Relaxed crystal structures

GeP (Fm-3m), relaxed in PBEsol:
{"group": "Fm-3m", "cell": {"a": 5.118}, "sites": [["Ge", "4a", 0, 0, 0], ["P", "4b", 0.5, 0.5, 0.5]]}

GeP (I4mm), relaxed in PBEsol:
{"group": "I4mm", "cell": {"a": 3.525, "c": 5.627}, "sites": [["Ge", "2a", 0, 0, 0], ["P", "2a", 0, 0, 0.4237]]}

Zr4GeP3 (Pm-3m), relaxed in r2SCAN:
{"group": "Pm-3m", "cell": {"a": 5.337}, "sites": [["Ge", "1a", 0, 0, 0], ["P", "3c", 0, 0.5, 0.5], ["Zr", "1b", 0.5, 0.5, 0.5], ["Zr", "3d", 0.5, 0, 0]]}

Pt5GeP (P4/mmm), relaxed in r2SCAN:
{"group": "P4/mmm", "cell": {"a": 3.898, "c": 7.052}, "sites": [["Pt", "1a", 0, 0, 0], ["Pt", "4i", 0, 0.5, 0.2954], ["Ge", "1c", 0.5, 0.5, 0], ["P", "1b", 0, 0, 0.5]]}

Rh4GeP (P4/mmm), relaxed in r2SCAN:
{"group": "P4/mmm", "cell": {"a": 3.95, "c": 5.638}, "sites": [["Rh", "4i", 0, 0.5, 0.2608], ["Ge", "1a", 0, 0, 0], ["P", "1d", 0.5, 0.5, 0.5]]}

Ir4GeP (P4/mmm), relaxed in r2SCAN:
{"group": "P4/mmm", "cell": {"a": 3.979, "c": 5.68}, "sites": [["Ir", "4i", 0, 0.5, 0.2605], ["Ge", "1a", 0, 0, 0], ["P", "1d", 0.5, 0.5, 0.5]]}

Ir6GeP2 (Immm), relaxed in r2SCAN:
{"group": "Immm", "cell": {"a": 3.981, "b": 11.844, "c": 5.622}, "sites": [["Ge", "2a", 0, 0, 0], ["P", "4g", 0, 0.3335, 0], ["Ir", "4j", 0.5, 0, 0.2589], ["Ir", "8l", 0, 0.1705, 0.2552]]}

Ir6GeP2 (P-3m1), relaxed in r2SCAN:
{"group": "P-3m1", "cell": {"a": 3.974, "c": 9.697}, "sites": [["Ge", "1a", 0, 0, 0], ["P", "2d", "1/3", "2/3", 0.3356], ["Ir", "2c", 0, 0, 0.2621], ["Ir", "2d", "1/3", "2/3", 0.0935], ["Ir", "2d", "1/3", "2/3", 0.5795]]}

Ir6GeP2 (I4/mmm), relaxed in r2SCAN:
{"group": "I4/mmm", "cell": {"a": 3.958, "c": 16.932}, "sites": [["Ge", "2a", 0, 0, 0], ["P", "4e", 0, 0, 0.3331], ["Ir", "8g", 0, 0.5, 0.088], ["Ir", "4d", 0, 0.5, 0.25]]}
